Relaxed point defects in Na2MgCu2Si2Se6 (C2)

Each is one defect in a periodic cell, named by the atoms that it adds and removes. Nearby atoms may have rearranged, and its site needn't be the most stable one. Unless it was free, the lattice is the bulk crystal's, which may come from another functional.

Si in place of one Cu atom (Cu7Mg4Na8Se24Si9, charge -2, atomic moments summing to 0.4 μB), loosely relaxed in r2SCAN+rVV10:
52
Lattice="-5.4974 -5.7326 7.662 -5.4974 5.7326 7.662 -7.7122 -5.7326 -7.6631" pbc="T T T"
Si -7.771 -5.745 -6.783
Na -8.75 -3.973 -3.945
Se -10.923 -3.943 -2.003
Se -7.831 -1.856 -1.92
Se -11.108 -7.651 -1.836
Se -7.75 -5.925 -1.751
Cu -6.708 -3.852 -1.323
Si -9.943 -5.813 -1.166
Mg -9.972 -2.054 -0.264
Mg -3.263 -2.026 -0.002
Si -9.993 -5.805 1.119
Si -6.632 -0.064 1.107
Si -12.265 -2.039 1.189
Cu -6.614 -3.882 1.35
Se -12.263 -9.511 1.575
Se -8.938 -3.818 1.633
Se -2.253 -0.071 1.632
Se -8.828 -0.184 1.701
Se -8.734 -7.6 1.804
Se -12.13 -5.876 1.795
Se -5.44 -1.879 1.772
Se -11.523 -1.579 3.243
Na -11.077 -7.854 3.724
Na -4.394 -3.716 3.739
Na -11.019 -4.164 3.813
Na -14.284 -2.024 3.777
Na -8.101 -1.991 3.812
Na -7.776 1.867 3.846
Se -16.598 -5.866 5.609
Se -6.55 -3.671 5.65
Se -9.921 -5.977 5.805
Se -6.685 3.841 5.758
Se -13.103 -3.815 5.931
Se -6.625 0.016 5.927
Se -9.864 1.884 5.932
Se -9.939 -1.928 6.148
Cu -8.787 -3.964 6.334
Cu -15.432 -3.925 6.252
Si -12.11 -5.799 6.488
Si -8.776 -0.03 6.652
Cu -5.177 2.36 7.093
Mg -5.553 -1.876 7.606
Mg -12.133 -1.953 7.724
Cu -15.411 -3.857 8.943
Cu -8.853 -3.751 8.944
Si -8.802 0.046 8.931
Se -11.18 -3.822 9.455
Se -7.616 -1.828 9.524
Se -7.764 1.972 9.469
Se -11.013 -0.166 9.555
Na -9.954 -2.113 11.467
Si -11.099 0.073 13.937

Si in place of one Se atom (Cu8Mg4Na8Se23Si9, charge +2), relaxed in r2SCAN+rVV10:
52
Lattice="-5.4974 -5.7326 7.662 -5.4974 5.7326 7.662 -7.7122 -5.7326 -7.6631" pbc="T T T"
Si -7.793 -5.635 -6.594
Na -8.723 -3.801 -3.854
Se -7.673 -1.756 -1.972
Se -7.662 -5.85 -1.8
Se -10.745 -3.753 -1.831
Se -11.083 -7.563 -1.743
Cu -6.606 -3.783 -1.348
Si -9.844 -5.752 -1.122
Mg -9.54 -1.958 -0.192
Mg -13.175 -7.676 0.059
Mg -3.435 -1.87 0.119
Si -12.893 -2.235 0.545
Si -6.625 0.01 1.117
Si -9.884 -5.734 1.173
Cu -13.331 -4.236 1.361
Cu -6.641 -3.838 1.371
Se -8.85 -0.119 1.716
Se -8.646 -7.527 1.831
Se -8.984 -3.692 1.765
Se -5.481 -1.832 1.832
Se -12.151 -9.57 1.855
Se -2.229 -0.097 1.86
Se -12.02 -6.032 1.971
Na -10.966 -3.812 3.84
Na -4.423 -3.716 3.834
Na -7.761 -1.867 3.795
Na -10.809 -7.79 3.886
Na -14.435 -1.955 3.918
Na -7.679 1.929 3.882
Se -6.518 -3.592 5.759
Se -9.974 -1.726 5.843
Se -16.526 -5.811 5.877
Se -9.811 -5.798 5.883
Se -13.029 -3.709 5.871
Se -6.562 -0.048 5.923
Se -9.746 2.039 5.975
Se -6.579 3.921 6.194
Cu -15.352 -3.815 6.317
Cu -8.824 -3.712 6.335
Si -12.021 -5.682 6.485
Si -5.499 -5.449 6.482
Cu -5.279 1.847 6.492
Si -8.769 0.062 6.582
Mg -12.055 -1.905 7.679
Si -8.83 -0.022 8.873
Cu -8.816 -3.797 9.004
Cu -15.343 -3.745 8.973
Se -11.129 -3.772 9.465
Se -7.594 -1.839 9.484
Se -7.849 1.977 9.536
Se -11.014 -0.128 9.554
Na -9.824 -2.003 11.508

Si in place of one Se atom (Cu8Mg4Na8Se23Si9, charge +4), loosely relaxed in r2SCAN+rVV10:
52
Lattice="-5.4974 -5.7326 7.662 -5.4974 5.7326 7.662 -7.7122 -5.7326 -7.6631" pbc="T T T"
Si -7.788 -5.947 -6.481
Na -8.827 -3.831 -3.768
Se -7.685 -5.911 -1.88
Se -10.976 -3.866 -1.831
Se -11.129 -7.561 -1.736
Se -7.845 -1.892 -1.679
Cu -6.633 -3.879 -1.317
Si -9.829 -5.723 -1.154
Mg -9.99 -2.257 -0.073
Mg -3.207 -2.07 0.046
Cu -10.841 -8.156 0.634
Si -9.787 -5.692 1.148
Si -6.032 -0.005 1.12
Cu -13.104 -3.946 1.309
Cu -6.478 -3.856 1.327
Se -8.742 -7.652 1.746
Se -11.969 -5.979 1.82
Se -8.811 -3.742 1.795
Se -11.914 -1.94 1.814
Se -12.037 -9.817 1.929
Se -5.337 -1.89 2.02
Se -2.196 -0.24 1.956
Na -14.192 -2.123 3.839
Na -10.916 -3.894 3.896
Na -4.321 -3.912 3.885
Na -7.708 -2.077 3.876
Na -7.716 1.997 3.866
Na -10.944 -7.735 3.963
Se -6.669 -0.118 5.744
Se -6.688 3.891 5.812
Se -6.489 -3.78 5.927
Se -10.006 -1.87 5.859
Se -9.923 -5.896 6.033
Se -13.037 -3.783 5.978
Se -9.813 1.945 5.97
Se -16.5 -5.844 6.108
Cu -15.336 -3.757 6.328
Cu -5.582 1.884 6.324
Cu -8.813 -3.84 6.355
Si -8.823 -0.045 6.527
Si -12.168 -5.8 6.591
Mg -5.76 -1.808 7.554
Mg -12.023 -1.881 7.671
Si -15.54 -4.828 8.449
Si -8.753 -0.069 8.825
Cu -8.668 -3.898 9.04
Se -11.015 -3.718 9.528
Se -7.53 -1.889 9.516
Se -7.71 1.877 9.463
Se -10.936 -0.169 9.556
Na -9.809 -1.994 11.562
Si -11.08 -0.026 14.234

Si in place of one Se atom (Cu8Mg4Na8Se23Si9, charge -2), loosely relaxed in r2SCAN+rVV10:
52
Lattice="-5.4974 -5.7326 7.662 -5.4974 5.7326 7.662 -7.7122 -5.7326 -7.6631" pbc="T T T"
Na -8.791 -3.842 -3.91
Se -11.092 -7.547 -1.867
Se -10.92 -3.8 -1.882
Se -7.716 -5.866 -1.82
Se -7.84 -1.822 -1.829
Cu -6.652 -3.807 -1.361
Si -9.922 -5.702 -1.187
Cu -12.722 -2.48 -0.272
Mg -9.982 -1.939 -0.023
Mg -3.209 -1.943 -0.025
Si -9.921 -5.76 1.113
Si -13.137 -0.171 1.145
Si -6.596 -0.02 1.136
Cu -6.568 -3.864 1.326
Se -12.245 -9.477 1.644
Cu -13.154 -3.84 1.709
Se -8.879 -3.816 1.741
Se -2.219 -0.113 1.71
Se -8.713 -7.597 1.758
Se -12.089 -5.952 1.822
Se -5.395 -1.861 1.761
Se -8.777 -0.162 1.802
Si -11.896 -1.925 1.85
Na -11.029 -7.83 3.781
Na -10.979 -3.812 3.835
Na -4.415 -3.786 3.8
Na -7.702 -1.968 3.827
Na -14.263 -1.943 3.754
Na -7.687 1.915 3.84
Se -16.55 -5.804 5.706
Se -9.923 -5.889 5.8
Se -6.51 -3.714 5.829
Se -6.639 -0.044 5.803
Se -6.665 3.923 5.768
Se -13.104 -3.777 5.896
Se -10.033 -1.837 5.869
Se -9.814 1.959 5.906
Cu -15.439 -3.813 6.278
Cu -8.827 -3.833 6.27
Si -12.106 -5.754 6.504
Si -8.775 -0.03 6.497
Mg -12.121 -1.938 7.643
Mg -5.515 -1.892 7.575
Si -8.822 -0.023 8.792
Cu -15.411 -3.868 8.997
Cu -8.804 -3.815 8.956
Se -11.12 -3.756 9.411
Se -7.605 -1.844 9.43
Se -7.826 1.922 9.449
Se -11.002 -0.18 9.478
Na -9.893 -2.055 11.486
Si -11.009 0.037 14.174

Si in place of one Se atom (Cu8Mg4Na8Se23Si9, charge -4), relaxed in r2SCAN+rVV10:
52
Lattice="-5.4974 -5.7326 7.662 -5.4974 5.7326 7.662 -7.7122 -5.7326 -7.6631" pbc="T T T"
Na -8.704 -3.854 -3.981
Se -10.736 -3.692 -2.009
Se -11.105 -7.519 -1.874
Se -7.763 -5.872 -1.806
Se -7.809 -1.827 -1.801
Cu -6.614 -3.843 -1.369
Si -9.962 -5.66 -1.187
Mg -10.032 -1.887 -0.051
Mg -13.19 -7.461 0.031
Mg -3.189 -2.013 -0.021
Si -9.944 -5.74 1.146
Si -13.138 -0.191 1.1
Si -6.629 -0.028 1.173
Cu -6.559 -3.885 1.292
Cu -13.31 -4.031 1.387
Si -12.036 -2.077 1.618
Se -12.213 -9.506 1.652
Se -8.869 -3.8 1.734
Se -2.216 -0.133 1.712
Se -8.702 -7.572 1.77
Se -5.442 -1.858 1.82
Se -8.818 -0.161 1.804
Se -12.005 -5.967 2.084
Na -14.209 -2.041 3.69
Na -4.518 -3.821 3.782
Na -11.08 -3.72 3.815
Na -10.865 -7.897 3.873
Na -7.906 -1.988 3.871
Na -7.452 1.67 4.123
Se -16.601 -5.761 5.681
Se -6.726 4.101 5.654
Se -9.92 -5.874 5.871
Se -13.195 -3.811 5.942
Se -6.531 -3.55 5.9
Se -10.274 -1.955 5.928
Se -9.776 1.955 5.959
Si -8.526 -0.18 6.135
Cu -15.507 -3.794 6.304
Cu -8.86 -3.779 6.286
Si -12.104 -5.748 6.537
Si -5.558 -5.604 6.494
Se -6.063 0.612 6.623
Cu -5.084 2.935 7.087
Mg -12.165 -1.976 7.669
Si -8.787 -0.068 8.476
Cu -15.384 -3.842 9.003
Cu -8.83 -3.837 8.964
Se -10.961 -0.196 9.322
Se -7.645 -1.851 9.417
Se -11.154 -3.785 9.496
Se -7.963 1.851 9.474
Na -9.897 -1.954 11.428

Si in place of one Se atom (Cu8Mg4Na8Se23Si9, charge +1, atomic moments summing to 0.5 μB), loosely relaxed in r2SCAN+rVV10:
52
Lattice="-5.4974 -5.7326 7.662 -5.4974 5.7326 7.662 -7.7122 -5.7326 -7.6631" pbc="T T T"
Si -7.736 -5.667 -6.546
Na -8.725 -3.778 -3.871
Se -10.784 -3.809 -1.914
Se -7.721 -1.79 -1.904
Se -11.083 -7.568 -1.769
Se -7.664 -5.871 -1.824
Cu -6.606 -3.805 -1.353
Si -9.851 -5.753 -1.157
Mg -9.775 -1.913 -0.215
Mg -13.203 -7.674 0.032
Mg -3.353 -1.873 0.121
Si -12.524 -2.183 0.709
Si -9.888 -5.725 1.144
Si -6.649 0.003 1.121
Cu -6.648 -3.821 1.364
Cu -13.304 -4.126 1.487
Se -8.994 -3.68 1.724
Se -8.867 -0.12 1.735
Se -12.155 -9.516 1.836
Se -8.654 -7.519 1.821
Se -5.472 -1.823 1.82
Se -2.215 -0.059 1.834
Se -12.032 -6.017 1.917
Na -10.957 -3.829 3.816
Na -4.447 -3.714 3.827
Na -14.4 -1.952 3.837
Na -7.751 -1.894 3.81
Na -10.869 -7.79 3.877
Na -7.67 1.969 3.911
Se -16.512 -5.766 5.75
Se -13.02 -3.728 5.85
Se -6.526 -3.651 5.795
Se -9.83 -5.832 5.872
Se -9.97 -1.752 5.852
Se -6.573 -0.044 5.931
Se -9.749 2.038 5.971
Cu -15.337 -3.796 6.291
Cu -8.831 -3.75 6.347
Se -6.492 3.878 6.261
Si -12.04 -5.71 6.489
Si -5.445 -5.496 6.521
Si -8.777 0.052 6.584
Cu -5.269 1.837 6.605
Mg -12.07 -1.913 7.666
Si -8.844 -0.006 8.875
Cu -8.834 -3.781 9.02
Cu -15.342 -3.748 8.981
Se -11.155 -3.769 9.457
Se -7.616 -1.823 9.49
Se -11.039 -0.125 9.523
Se -7.868 1.969 9.538
Na -9.889 -2.003 11.51

Si in place of one Se atom (Cu8Mg4Na8Se23Si9, charge +3, atomic moments summing to 0.6 μB), loosely relaxed in r2SCAN+rVV10:
52
Lattice="-5.4974 -5.7326 7.662 -5.4974 5.7326 7.662 -7.7122 -5.7326 -7.6631" pbc="T T T"
Na -8.802 -3.846 -3.795
Se -7.697 -5.89 -1.826
Se -10.929 -3.835 -1.794
Se -11.082 -7.59 -1.676
Se -7.835 -1.867 -1.741
Cu -6.631 -3.847 -1.315
Si -9.845 -5.716 -1.097
Mg -9.971 -2.151 -0.015
Mg -3.211 -2.024 0
Cu -10.525 -8.408 0.592
Si -6.203 -0.012 1.098
Si -9.831 -5.67 1.202
Si -13.258 -0.213 1.175
Cu -13.25 -4.013 1.371
Cu -6.521 -3.875 1.36
Se -8.844 -3.689 1.813
Se -12.048 -2.038 1.773
Se -11.9 -9.944 1.94
Se -8.688 -7.526 1.85
Se -12.016 -5.953 1.885
Se -2.208 -0.207 1.903
Se -5.411 -1.873 1.978
Na -14.238 -2.071 3.848
Na -10.957 -7.773 3.907
Na -4.414 -3.858 3.91
Na -10.924 -3.828 3.859
Na -7.713 -2.045 3.925
Na -7.704 2.004 3.888
Se -6.63 -0.097 5.835
Se -6.688 3.911 5.812
Se -9.889 -5.901 5.938
Se -12.978 -3.765 5.886
Se -9.996 -1.848 5.883
Se -16.53 -5.876 5.954
Se -6.482 -3.73 6.01
Se -9.804 1.947 5.963
Cu -15.279 -3.862 6.24
Cu -8.82 -3.839 6.344
Cu -5.538 1.926 6.361
Si -12.116 -5.786 6.5
Si -8.806 -0.031 6.565
Mg -12.071 -1.878 7.683
Mg -5.611 -1.774 7.668
Si -15.434 -5.033 8.295
Si -8.793 -0.055 8.861
Cu -8.69 -3.869 9.004
Se -11.053 -3.752 9.49
Se -7.559 -1.876 9.537
Se -7.826 1.918 9.502
Se -10.972 -0.188 9.569
Na -9.839 -2.06 11.543
Si -11.061 -0.007 14.226

Si in place of one Se atom (Cu8Mg4Na8Se23Si9, charge -1, atomic moments summing to 0.5 μB), loosely relaxed in r2SCAN+rVV10:
52
Lattice="-5.4974 -5.7326 7.662 -5.4974 5.7326 7.662 -7.7122 -5.7326 -7.6631" pbc="T T T"
Na -8.781 -3.852 -3.906
Se -10.921 -3.807 -1.909
Se -7.813 -1.821 -1.882
Se -11.102 -7.557 -1.84
Se -7.729 -5.863 -1.814
Cu -6.65 -3.814 -1.364
Si -9.928 -5.712 -1.173
Cu -12.52 -2.551 -0.35
Mg -9.873 -1.968 -0.123
Mg -3.222 -1.936 -0.025
Si -9.926 -5.749 1.125
Si -13.108 -0.064 1.119
Si -6.622 -0.041 1.121
Cu -6.608 -3.852 1.326
Cu -13.187 -3.919 1.608
Se -12.225 -9.439 1.665
Se -8.931 -3.762 1.736
Se -2.163 -0.152 1.745
Se -8.693 -7.559 1.785
Si -12.04 -1.962 1.845
Se -5.419 -1.864 1.769
Se -8.833 -0.153 1.764
Se -12.084 -5.975 1.85
Na -10.98 -7.829 3.812
Na -4.43 -3.767 3.808
Na -14.32 -1.988 3.841
Na -7.731 -1.946 3.837
Na -11.005 -3.832 3.857
Na -7.679 1.934 3.855
Se -16.551 -5.819 5.718
Se -9.912 -5.877 5.82
Se -6.523 -3.713 5.824
Se -6.639 -0.035 5.81
Se -6.623 3.887 5.837
Se -13.106 -3.77 5.909
Se -10.041 -1.821 5.86
Se -9.812 1.967 5.916
Cu -15.439 -3.825 6.286
Cu -8.841 -3.811 6.278
Si -12.104 -5.751 6.492
Si -8.778 -0.021 6.497
Mg -5.545 -1.878 7.569
Mg -12.104 -1.934 7.658
Si -8.817 -0.022 8.793
Cu -8.779 -3.862 8.962
Cu -15.389 -3.812 8.985
Se -11.116 -3.803 9.408
Se -7.62 -1.853 9.435
Se -11.003 -0.152 9.477
Se -7.825 1.943 9.456
Na -9.917 -2.042 11.464
Si -11.018 0.055 14.154

Se in place of one Na atom (Cu8Mg4Na7Se25Si8, charge +1), relaxed in r2SCAN+rVV10:
52
Lattice="-5.4974 -5.7326 7.662 -5.4974 5.7326 7.662 -7.7122 -5.7326 -7.6631" pbc="T T T"
Si -7.687 -5.719 -6.428
Se -9.926 -2.978 -3.828
Se -11.05 -7.59 -1.894
Se -7.652 -5.921 -1.845
Se -7.82 -1.853 -1.809
Se -10.911 -3.87 -1.652
Cu -6.66 -3.846 -1.386
Si -9.796 -5.842 -1.143
Mg -13.021 -7.704 -0.114
Mg -9.881 -1.857 0.049
Mg -3.34 -1.925 0.007
Si -9.84 -5.786 1.148
Si -6.585 -0.021 1.152
Cu -13.128 -3.815 1.339
Cu -6.542 -3.8 1.271
Se -8.861 -3.786 1.721
Se -12.185 -9.476 1.769
Se -8.65 -7.592 1.845
Se -12.045 -5.869 1.77
Se -11.961 -1.83 1.826
Se -5.372 -1.828 1.823
Se -2.171 -0.227 1.87
Se -8.758 -0.126 1.857
Na -11.09 -7.795 3.828
Na -10.969 -3.817 3.827
Na -4.381 -3.835 3.829
Na -7.714 -2.072 3.824
Na -14.225 -2.02 3.83
Na -7.726 1.911 3.832
Se -9.922 -5.873 5.826
Se -6.604 -0.139 5.762
Se -16.564 -5.883 5.875
Se -13.107 -3.777 5.899
Se -6.511 -3.797 5.932
Se -9.974 -1.853 5.862
Se -9.821 1.979 5.896
Se -6.739 3.891 5.936
Cu -15.433 -3.871 6.332
Cu -5.558 1.895 6.334
Cu -8.823 -3.842 6.434
Si -12.103 -5.735 6.509
Si -8.786 -0.003 6.463
Mg -12.097 -1.928 7.642
Si -8.774 0.046 8.747
Cu -15.373 -3.827 9.005
Se -7.456 -1.796 9.181
Cu -8.672 -3.856 9.372
Se -11.06 -3.763 9.392
Se -10.943 -0.11 9.44
Se -7.745 1.965 9.429
Na -10.286 -1.858 11.545
Si -11.017 -0.017 14.266

Se in place of one Na atom (Cu8Mg4Na7Se25Si8, charge +3), relaxed in r2SCAN+rVV10:
52
Lattice="-5.4974 -5.7326 7.662 -5.4974 5.7326 7.662 -7.7122 -5.7326 -7.6631" pbc="T T T"
Si -7.694 -5.687 -6.43
Na -8.81 -3.738 -3.835
Se -10.925 -7.526 -2.198
Se -7.765 -1.788 -2.002
Se -7.707 -5.815 -1.948
Se -10.923 -3.718 -1.81
Cu -6.59 -3.748 -1.393
Si -9.927 -5.686 -1.244
Mg -9.718 -1.929 -0.188
Mg -3.335 -1.93 0.009
Si -9.903 -5.76 1.051
Si -6.652 -0.028 1.072
Cu -6.588 -3.843 1.229
Cu -13.203 -3.825 1.424
Se -8.914 -3.751 1.623
Se -8.703 -7.592 1.675
Se -5.436 -1.84 1.734
Se -8.839 -0.164 1.735
Se -12.192 -9.454 1.802
Se -12.064 -5.851 1.796
Se -2.199 -0.083 1.945
Se -12.179 -1.797 2.164
Na -10.879 -7.749 3.784
Na -10.855 -3.868 3.833
Na -4.551 -3.872 3.825
Na -7.7 -2.004 3.827
Se -14.289 -1.899 3.835
Na -7.699 1.933 3.822
Se -9.852 -5.871 5.824
Se -16.55 -5.852 5.86
Se -13.073 -3.74 5.858
Se -9.963 -1.836 5.915
Se -6.56 -0.16 5.924
Se -9.764 1.926 5.929
Se -6.485 -3.744 6.027
Se -6.704 3.877 5.973
Cu -15.42 -3.825 6.219
Si -12.052 -5.75 6.415
Cu -8.811 -3.841 6.418
Cu -5.507 1.895 6.401
Si -8.748 -0.025 6.586
Mg -12.053 -1.928 7.654
Mg -5.688 -1.931 7.851
Cu -15.396 -3.844 8.91
Si -8.84 -0.017 8.901
Cu -8.805 -3.756 9.028
Se -11.123 -3.813 9.383
Se -11.04 -0.136 9.497
Se -7.83 1.994 9.488
Se -7.64 -1.795 9.655
Na -10.021 -2.016 11.532
Si -11.001 -0.024 14.263

Se in place of one Na atom (Cu8Mg4Na7Se25Si8, charge -1), relaxed in r2SCAN+rVV10:
52
Lattice="-5.4974 -5.7326 7.662 -5.4974 5.7326 7.662 -7.7122 -5.7326 -7.6631" pbc="T T T"
Si -7.619 -5.689 -6.6
Se -10.398 -4.617 -3.738
Se -7.828 -1.829 -1.855
Se -11.091 -7.592 -1.697
Se -7.649 -5.879 -1.678
Se -11.002 -3.766 -1.389
Cu -6.632 -3.79 -1.348
Si -9.851 -5.772 -1.079
Mg -3.323 -1.957 -0.157
Mg -13.201 -7.636 0.014
Mg -9.772 -1.826 0.045
Si -6.548 0.024 1.101
Si -9.844 -5.756 1.211
Cu -6.527 -3.823 1.342
Cu -13.115 -3.787 1.357
Se -2.152 -0.114 1.488
Se -12.193 -9.47 1.741
Se -8.851 -3.75 1.794
Se -11.952 -1.78 1.785
Se -5.35 -1.81 1.755
Se -8.724 -0.084 1.832
Se -8.66 -7.56 1.918
Se -12.042 -5.837 1.868
Na -11.124 -7.8 3.825
Na -10.993 -3.747 3.821
Na -4.318 -3.747 3.804
Na -7.678 -2.03 3.814
Na -14.411 -1.663 3.818
Na -7.619 1.933 3.812
Se -6.667 3.95 5.742
Se -16.459 -5.877 5.761
Se -9.936 -5.86 5.766
Se -6.607 -0.136 5.773
Se -9.801 1.941 5.803
Se -13.087 -3.736 5.869
Se -6.445 -3.745 5.852
Se -9.971 -1.868 5.876
Cu -15.391 -3.844 6.31
Cu -8.771 -3.859 6.353
Cu -5.654 1.93 6.394
Si -12.122 -5.742 6.471
Si -8.79 -0.014 6.471
Mg -12.113 -1.905 7.697
Si -8.734 0.034 8.757
Cu -15.364 -3.787 9.001
Cu -8.71 -3.737 9.17
Se -7.746 2.046 9.324
Se -11.088 -3.716 9.357
Se -7.497 -1.719 9.445
Se -10.896 -0.11 9.519
Na -9.684 -2.105 11.49
Si -10.927 0.009 14.098

Se in place of one Na atom (Cu8Mg4Na7Se25Si8, charge -3), relaxed in r2SCAN+rVV10:
52
Lattice="-5.4974 -5.7326 7.662 -5.4974 5.7326 7.662 -7.7122 -5.7326 -7.6631" pbc="T T T"
Si -7.758 -5.407 -6.301
Se -8.051 -4.348 -4.313
Na -8.846 -7.123 -3.896
Se -11.111 -7.367 -2.077
Se -7.92 -1.797 -1.709
Se -10.92 -3.759 -1.566
Se -7.679 -5.954 -1.384
Cu -6.735 -3.806 -1.375
Si -9.921 -5.75 -1.022
Mg -3.342 -1.985 -0.228
Mg -9.988 -1.832 0.067
Se -11.541 -9.335 0.932
Si -6.557 -0.08 1.22
Si -9.98 -5.742 1.281
Cu -6.674 -3.944 1.365
Cu -13.165 -3.683 1.368
Se -2.422 -0.257 1.383
Se -8.997 -3.721 1.829
Se -5.42 -1.972 1.764
Se -12.036 -1.67 1.824
Se -12.187 -5.798 1.879
Se -8.717 -0.122 1.949
Se -8.624 -7.343 2.187
Na -11.478 -8.126 3.569
Na -4.315 -3.864 3.842
Na -11.22 -3.686 3.864
Na -7.713 -2.082 3.852
Na -7.701 1.959 3.898
Se -10.098 -5.869 5.674
Se -16.59 -5.891 5.787
Se -6.514 -3.787 5.822
Se -6.687 -0.111 5.785
Se -9.895 1.919 5.788
Se -6.657 3.921 5.826
Se -10.046 -1.916 5.926
Se -13.276 -3.74 6.119
Cu -8.838 -3.941 6.296
Cu -5.55 1.903 6.375
Cu -15.708 -3.736 6.527
Si -8.883 -0.031 6.485
Si -12.194 -5.731 6.589
Mg -5.466 -1.883 7.526
Mg -12.16 -1.988 7.927
Cu -14.692 -3.655 8.826
Si -8.748 -0.024 8.766
Cu -8.786 -3.83 8.941
Se -7.797 1.99 9.342
Se -7.551 -1.862 9.379
Se -11.082 -3.825 9.561
Se -10.897 -0.167 9.58
Na -9.571 -2.181 11.521
Si -11.009 0.021 14.33

Se in place of one Na atom (Cu8Mg4Na7Se25Si8, charge +2, atomic moments summing to 0.7 μB), loosely relaxed in r2SCAN+rVV10:
52
Lattice="-5.4974 -5.7326 7.662 -5.4974 5.7326 7.662 -7.7122 -5.7326 -7.6631" pbc="T T T"
Si -7.686 -5.715 -6.488
Na -8.763 -3.804 -3.793
Se -10.832 -7.444 -2.223
Se -7.77 -1.737 -1.963
Se -10.89 -3.701 -1.763
Se -7.602 -5.689 -1.691
Cu -6.539 -3.635 -1.294
Si -9.845 -5.637 -1.16
Mg -9.727 -1.927 -0.118
Mg -3.334 -2.023 -0.031
Si -9.941 -5.775 1.123
Si -6.656 -0.037 1.087
Cu -6.649 -3.883 1.295
Cu -13.237 -3.859 1.372
Se -8.735 -7.609 1.733
Se -8.967 -3.771 1.729
Se -5.455 -1.88 1.703
Se -12.216 -9.476 1.785
Se -12.115 -5.883 1.815
Se -8.838 -0.174 1.773
Se -2.201 -0.15 1.887
Se -12.166 -1.835 2.028
Na -10.915 -7.75 3.811
Na -10.961 -3.834 3.843
Na -4.455 -3.85 3.798
Na -7.685 -2.027 3.819
Se -14.343 -1.746 3.77
Na -7.684 1.931 3.818
Se -9.973 -1.862 5.844
Se -16.52 -5.832 5.875
Se -9.865 -5.849 5.854
Se -13.085 -3.681 5.871
Se -6.55 -0.164 5.899
Se -9.736 1.923 5.853
Se -6.691 3.893 5.904
Se -6.449 -3.73 5.967
Cu -15.435 -3.783 6.236
Si -12.073 -5.683 6.443
Cu -8.774 -3.83 6.392
Cu -5.504 1.905 6.367
Si -8.768 -0.057 6.516
Mg -12.066 -1.924 7.675
Mg -5.707 -1.939 7.831
Si -8.866 -0.058 8.81
Cu -15.408 -3.861 8.934
Cu -8.83 -3.806 9.03
Se -11.137 -3.823 9.421
Se -7.867 1.895 9.419
Se -11.041 -0.17 9.498
Se -7.662 -1.843 9.602
Na -9.96 -2.009 11.532
Si -10.992 -0.015 14.21

Se in place of one Na atom (Cu8Mg4Na7Se25Si8, charge -2, atomic moments summing to 0.7 μB), relaxed in r2SCAN+rVV10:
52
Lattice="-5.4974 -5.7326 7.662 -5.4974 5.7326 7.662 -7.7122 -5.7326 -7.6631" pbc="T T T"
Si -7.796 -5.554 -6.36
Se -7.735 -4.282 -4.471
Se -11.119 -7.406 -2.004
Se -7.919 -1.794 -1.755
Se -10.917 -3.757 -1.645
Se -7.702 -5.903 -1.467
Cu -6.715 -3.771 -1.322
Si -9.929 -5.726 -1.038
Mg -3.344 -1.981 -0.134
Mg -9.976 -1.862 0.035
Se -11.595 -9.369 0.874
Si -6.58 -0.069 1.209
Si -9.974 -5.721 1.263
Cu -6.673 -3.927 1.375
Cu -13.193 -3.748 1.371
Se -2.4 -0.268 1.546
Se -8.995 -3.709 1.821
Se -5.436 -1.949 1.778
Se -12.042 -1.744 1.793
Se -12.172 -5.828 1.885
Se -8.742 -0.125 1.931
Se -8.616 -7.344 2.13
Na -11.257 -7.986 3.636
Na -4.371 -3.839 3.838
Na -14.278 -1.522 3.823
Na -11.191 -3.715 3.869
Na -7.719 -2.066 3.855
Na -7.703 1.951 3.891
Se -10.075 -5.871 5.732
Se -16.618 -5.882 5.803
Se -6.681 -0.104 5.797
Se -9.88 1.941 5.841
Se -6.705 3.911 5.841
Se -6.548 -3.774 5.854
Se -10.057 -1.878 5.907
Se -13.265 -3.736 6.098
Cu -8.873 -3.9 6.298
Cu -5.538 1.913 6.366
Cu -15.671 -3.754 6.47
Si -8.872 -0.018 6.506
Si -12.2 -5.741 6.579
Mg -5.526 -1.849 7.568
Mg -12.139 -1.956 7.858
Si -8.768 -0.038 8.791
Cu -14.763 -3.661 8.859
Cu -8.785 -3.846 8.972
Se -7.57 -1.872 9.424
Se -7.811 1.965 9.391
Se -11.096 -3.814 9.519
Se -10.93 -0.167 9.569
Na -9.694 -2.138 11.508
Si -11.055 0.011 14.289

Se in place of one Mg atom (Cu8Mg3Na8Se25Si8, charge +2), relaxed in r2SCAN+rVV10:
52
Lattice="-5.4974 -5.7326 7.662 -5.4974 5.7326 7.662 -7.7122 -5.7326 -7.6631" pbc="T T T"
Si -7.738 -5.769 -6.529
Na -8.816 -3.792 -3.816
Se -11.118 -7.602 -1.762
Se -7.761 -5.871 -1.837
Se -10.928 -3.746 -1.756
Se -7.802 -1.828 -1.831
Cu -6.649 -3.833 -1.35
Si -9.931 -5.704 -1.128
Mg -9.857 -1.913 -0.012
Mg -3.35 -1.914 0.005
Si -6.599 -0.01 1.143
Si -9.89 -5.728 1.157
Cu -13.146 -3.778 1.32
Cu -6.557 -3.84 1.329
Se -12.158 -9.493 1.713
Se -8.696 -7.543 1.809
Se -12.105 -5.828 1.834
Se -8.894 -3.764 1.776
Se -11.958 -1.793 1.808
Se -5.407 -1.833 1.818
Se -8.786 -0.119 1.828
Se -2.185 -0.132 1.853
Na -10.981 -7.716 3.843
Na -4.383 -3.801 3.805
Na -14.237 -2.032 3.802
Na -7.718 -1.995 3.812
Na -7.73 1.989 3.79
Na -10.98 -3.743 3.858
Se -16.517 -5.866 5.799
Se -9.921 -5.847 5.832
Se -10.011 -1.809 5.833
Se -6.599 -0.095 5.817
Se -6.748 3.936 5.845
Se -13.098 -3.75 5.894
Se -6.541 -3.765 5.933
Se -9.808 1.972 5.871
Cu -15.408 -3.834 6.292
Cu -8.861 -3.806 6.348
Cu -5.555 1.952 6.327
Si -12.11 -5.736 6.511
Si -8.815 0.005 6.486
Mg -12.101 -1.916 7.656
Se -5.503 -1.944 7.66
Si -8.773 0.028 8.772
Cu -15.336 -3.81 8.952
Cu -8.801 -3.841 9.007
Se -11.107 -3.755 9.42
Se -7.593 -1.877 9.402
Se -7.773 1.982 9.405
Se -10.94 -0.143 9.487
Na -9.978 -2.035 11.517
Si -10.967 -0.039 14.178
